Relaxed structures from a DFT study of HBr adsorbed on Al-terminated Al3Ta(110)

They can include metastable forms and reference structures, such as a clean host or a free molecule. Learned potentials proposed many of the starting structures, and made any amorphous part.

A slab (Al66BrHTa18), relaxed in rev-vdW-DF2 with the first 48 atoms held:
86
Lattice="10.8783 0 0 -2.7196 12.8247 0 0 0 25" pbc="T T F"
Al 1.36 2.138 6
Al 4.079 2.138 6
Al 6.799 2.138 6
Al 9.518 2.138 6
Al -1.36 6.412 6
Al 1.36 6.412 6
Al 4.079 6.412 6
Al 6.799 6.412 6
Al -1.36 10.687 6
Al 1.36 10.687 6
Al 4.079 10.687 6
Al 6.799 10.687 6
Al 0 0 7.36
Ta 2.72 0 7.36
Al 5.439 0 7.36
Ta 8.159 0 7.36
Ta 0 4.275 7.36
Al 2.72 4.275 7.36
Ta 5.439 4.275 7.36
Al 8.159 4.275 7.36
Al 0 8.55 7.36
Ta 2.72 8.55 7.36
Al 5.439 8.55 7.36
Ta 8.159 8.55 7.36
Al 1.36 2.138 8.72
Al 4.079 2.138 8.72
Al 6.799 2.138 8.72
Al 9.518 2.138 8.72
Al -1.36 6.412 8.72
Al 1.36 6.412 8.72
Al 4.079 6.412 8.72
Al 6.799 6.412 8.72
Al -1.36 10.687 8.72
Al 1.36 10.687 8.72
Al 4.079 10.687 8.72
Al 6.799 10.687 8.72
Ta 0 0 10.079
Al 2.72 0 10.079
Ta 5.439 0 10.079
Al 8.159 0 10.079
Al 0 4.275 10.079
Ta 2.72 4.275 10.079
Al 5.439 4.275 10.079
Ta 8.159 4.275 10.079
Ta 0 8.55 10.079
Al 2.72 8.55 10.079
Ta 5.439 8.55 10.079
Al 8.159 8.55 10.079
Al 1.359 2.137 11.406
Al 4.079 2.138 11.411
Al 6.799 2.138 11.412
Al 9.518 2.138 11.414
Al -1.36 6.412 11.412
Al 1.36 6.412 11.413
Al 4.08 6.413 11.412
Al 6.799 6.412 11.413
Al -1.36 10.687 11.407
Al 1.359 10.687 11.41
Al 4.079 10.688 11.414
Al 6.799 10.687 11.413
Ta 2.717 0 12.792
Ta 8.158 0 12.789
Ta 0 4.274 12.79
Ta 5.44 4.276 12.789
Ta 2.72 8.55 12.79
Ta 8.159 8.55 12.79
Al 5.439 0 13.004
Al 10.877 -0.001 13.001
Al 2.721 4.277 13.005
Al 8.159 4.274 13.005
Al 0.001 8.547 13.006
Al 5.439 8.551 13.005
Al 1.356 2.143 14.04
Al 4.082 2.138 14.046
Al -1.364 10.681 14.041
Al 1.362 10.687 14.046
Al 6.799 2.137 14.052
Al 9.517 2.136 14.053
Al -1.359 6.412 14.051
Al 1.36 6.412 14.052
Al 4.08 6.413 14.051
Al 6.799 6.413 14.051
Al 4.08 10.688 14.052
Al 6.798 10.689 14.053
H 2.084 0.031 15.8
Br -1.058 12.796 17.213

A slab (Al66BrHTa18), relaxed in rev-vdW-DF2 with the first 48 atoms held:
86
Lattice="10.8783 0 0 -2.7196 12.8247 0 0 0 25" pbc="T T F"
Al 1.36 2.138 6
Al 4.079 2.138 6
Al 6.799 2.138 6
Al 9.518 2.138 6
Al -1.36 6.412 6
Al 1.36 6.412 6
Al 4.079 6.412 6
Al 6.799 6.412 6
Al -1.36 10.687 6
Al 1.36 10.687 6
Al 4.079 10.687 6
Al 6.799 10.687 6
Al 0 0 7.36
Ta 2.72 0 7.36
Al 5.439 0 7.36
Ta 8.159 0 7.36
Ta 0 4.275 7.36
Al 2.72 4.275 7.36
Ta 5.439 4.275 7.36
Al 8.159 4.275 7.36
Al 0 8.55 7.36
Ta 2.72 8.55 7.36
Al 5.439 8.55 7.36
Ta 8.159 8.55 7.36
Al 1.36 2.138 8.72
Al 4.079 2.138 8.72
Al 6.799 2.138 8.72
Al 9.518 2.138 8.72
Al -1.36 6.412 8.72
Al 1.36 6.412 8.72
Al 4.079 6.412 8.72
Al 6.799 6.412 8.72
Al -1.36 10.687 8.72
Al 1.36 10.687 8.72
Al 4.079 10.687 8.72
Al 6.799 10.687 8.72
Ta 0 0 10.079
Al 2.72 0 10.079
Ta 5.439 0 10.079
Al 8.159 0 10.079
Al 0 4.275 10.079
Ta 2.72 4.275 10.079
Al 5.439 4.275 10.079
Ta 8.159 4.275 10.079
Ta 0 8.55 10.079
Al 2.72 8.55 10.079
Ta 5.439 8.55 10.079
Al 8.159 8.55 10.079
Al 1.36 2.138 11.412
Al 4.079 2.137 11.413
Al 6.799 2.137 11.412
Al 9.519 2.137 11.413
Al -1.36 6.412 11.41
Al 1.36 6.413 11.414
Al 4.079 6.412 11.413
Al 6.799 6.412 11.407
Al -1.36 10.688 11.411
Al 1.36 10.687 11.412
Al 4.079 10.687 11.414
Al 6.799 10.687 11.406
Ta 2.72 0.001 12.789
Ta 8.159 -0.001 12.79
Ta 0 4.275 12.789
Ta 5.439 4.275 12.79
Ta 2.719 8.55 12.789
Ta 8.157 8.55 12.792
Al 0.001 0.002 13.005
Al 5.439 -0.001 13.005
Al 2.72 4.276 13.005
Al 8.16 4.272 13.006
Al 0 8.55 13.004
Al 5.437 8.55 13.002
Al -1.357 6.412 14.046
Al 6.795 6.407 14.04
Al -1.357 10.688 14.046
Al 6.795 10.693 14.04
Al 1.36 2.138 14.051
Al 4.08 2.138 14.051
Al 6.8 2.137 14.052
Al 9.519 2.137 14.052
Al 1.36 6.413 14.052
Al 4.078 6.414 14.053
Al 1.36 10.687 14.052
Al 4.078 10.685 14.053
H 7.535 8.55 15.804
Br 7.112 8.524 17.216

A slab (Al66BrHTa18), relaxed in rev-vdW-DF2 with the first 48 atoms held:
86
Lattice="10.8783 0 0 -2.7196 12.8247 0 0 0 25" pbc="T T F"
Al 1.36 2.138 6
Al 4.079 2.138 6
Al 6.799 2.138 6
Al 9.518 2.138 6
Al -1.36 6.412 6
Al 1.36 6.412 6
Al 4.079 6.412 6
Al 6.799 6.412 6
Al -1.36 10.687 6
Al 1.36 10.687 6
Al 4.079 10.687 6
Al 6.799 10.687 6
Al 0 0 7.36
Ta 2.72 0 7.36
Al 5.439 0 7.36
Ta 8.159 0 7.36
Ta 0 4.275 7.36
Al 2.72 4.275 7.36
Ta 5.439 4.275 7.36
Al 8.159 4.275 7.36
Al 0 8.55 7.36
Ta 2.72 8.55 7.36
Al 5.439 8.55 7.36
Ta 8.159 8.55 7.36
Al 1.36 2.138 8.72
Al 4.079 2.138 8.72
Al 6.799 2.138 8.72
Al 9.518 2.138 8.72
Al -1.36 6.412 8.72
Al 1.36 6.412 8.72
Al 4.079 6.412 8.72
Al 6.799 6.412 8.72
Al -1.36 10.687 8.72
Al 1.36 10.687 8.72
Al 4.079 10.687 8.72
Al 6.799 10.687 8.72
Ta 0 0 10.079
Al 2.72 0 10.079
Ta 5.439 0 10.079
Al 8.159 0 10.079
Al 0 4.275 10.079
Ta 2.72 4.275 10.079
Al 5.439 4.275 10.079
Ta 8.159 4.275 10.079
Ta 0 8.55 10.079
Al 2.72 8.55 10.079
Ta 5.439 8.55 10.079
Al 8.159 8.55 10.079
Al 1.36 2.138 11.413
Al 4.08 2.137 11.414
Al 6.799 2.137 11.41
Al 9.519 2.138 11.408
Al -1.359 6.412 11.412
Al 1.36 6.413 11.413
Al 4.079 6.412 11.412
Al 6.799 6.412 11.413
Al -1.36 10.687 11.414
Al 1.36 10.687 11.412
Al 4.08 10.687 11.411
Al 6.799 10.687 11.406
Ta 2.72 0 12.789
Ta 8.161 0 12.792
Ta 0 4.275 12.79
Ta 5.439 4.275 12.789
Ta 2.719 8.549 12.789
Ta 8.159 8.551 12.79
Al 0.002 0 13.001
Al 5.439 0 13.004
Al 2.72 4.274 13.005
Al 8.158 4.277 13.006
Al 5.438 8.547 13.006
Al 0 8.55 13.005
Al 6.797 2.138 14.046
Al 9.523 2.143 14.04
Al 4.077 10.687 14.046
Al 6.803 10.682 14.04
Al 1.361 2.136 14.053
Al 4.079 2.137 14.052
Al -1.36 6.413 14.052
Al 1.359 6.412 14.051
Al 4.079 6.412 14.051
Al 6.799 6.413 14.053
Al -1.358 10.689 14.053
Al 1.36 10.688 14.052
H 8.777 0.008 15.804
Br 6.472 12.816 17.22

A slab (Al66BrHTa18), relaxed in rev-vdW-DF2 with the first 48 atoms held:
86
Lattice="10.8783 0 0 -2.7196 12.8247 0 0 0 25" pbc="T T F"
Al 1.36 2.138 6
Al 4.079 2.138 6
Al 6.799 2.138 6
Al 9.518 2.138 6
Al -1.36 6.412 6
Al 1.36 6.412 6
Al 4.079 6.412 6
Al 6.799 6.412 6
Al -1.36 10.687 6
Al 1.36 10.687 6
Al 4.079 10.687 6
Al 6.799 10.687 6
Al 0 0 7.36
Ta 2.72 0 7.36
Al 5.439 0 7.36
Ta 8.159 0 7.36
Ta 0 4.275 7.36
Al 2.72 4.275 7.36
Ta 5.439 4.275 7.36
Al 8.159 4.275 7.36
Al 0 8.55 7.36
Ta 2.72 8.55 7.36
Al 5.439 8.55 7.36
Ta 8.159 8.55 7.36
Al 1.36 2.138 8.72
Al 4.079 2.138 8.72
Al 6.799 2.138 8.72
Al 9.518 2.138 8.72
Al -1.36 6.412 8.72
Al 1.36 6.412 8.72
Al 4.079 6.412 8.72
Al 6.799 6.412 8.72
Al -1.36 10.687 8.72
Al 1.36 10.687 8.72
Al 4.079 10.687 8.72
Al 6.799 10.687 8.72
Ta 0 0 10.079
Al 2.72 0 10.079
Ta 5.439 0 10.079
Al 8.159 0 10.079
Al 0 4.275 10.079
Ta 2.72 4.275 10.079
Al 5.439 4.275 10.079
Ta 8.159 4.275 10.079
Ta 0 8.55 10.079
Al 2.72 8.55 10.079
Ta 5.439 8.55 10.079
Al 8.159 8.55 10.079
Al 1.359 2.137 11.413
Al 4.079 2.137 11.408
Al 6.799 2.138 11.41
Al 9.518 2.138 11.414
Al -1.36 6.412 11.412
Al 1.36 6.412 11.414
Al 4.079 6.412 11.406
Al 6.799 6.412 11.411
Al -1.36 10.687 11.413
Al 1.359 10.687 11.412
Al 4.079 10.687 11.413
Al 6.799 10.688 11.412
Ta 2.719 0 12.79
Ta 8.159 0 12.789
Ta -0.001 4.275 12.789
Ta 5.437 4.275 12.793
Ta 2.719 8.549 12.79
Ta 8.159 8.55 12.789
Al 0 0.001 13.005
Al 2.718 4.275 13.001
Al 8.159 4.275 13.004
Al 0 8.549 13.005
Al 5.44 8.552 13.006
Al 2.721 12.822 13.006
Al 4.075 2.131 14.04
Al 6.801 2.137 14.046
Al 4.075 6.418 14.04
Al 6.801 6.413 14.046
Al 1.359 2.139 14.053
Al 9.519 2.138 14.052
Al -1.36 6.412 14.052
Al 1.358 6.411 14.053
Al -1.359 10.688 14.051
Al 1.36 10.687 14.052
Al 4.079 10.687 14.052
Al 6.799 10.688 14.051
H 4.813 4.269 15.803
Br 4.392 4.296 17.216
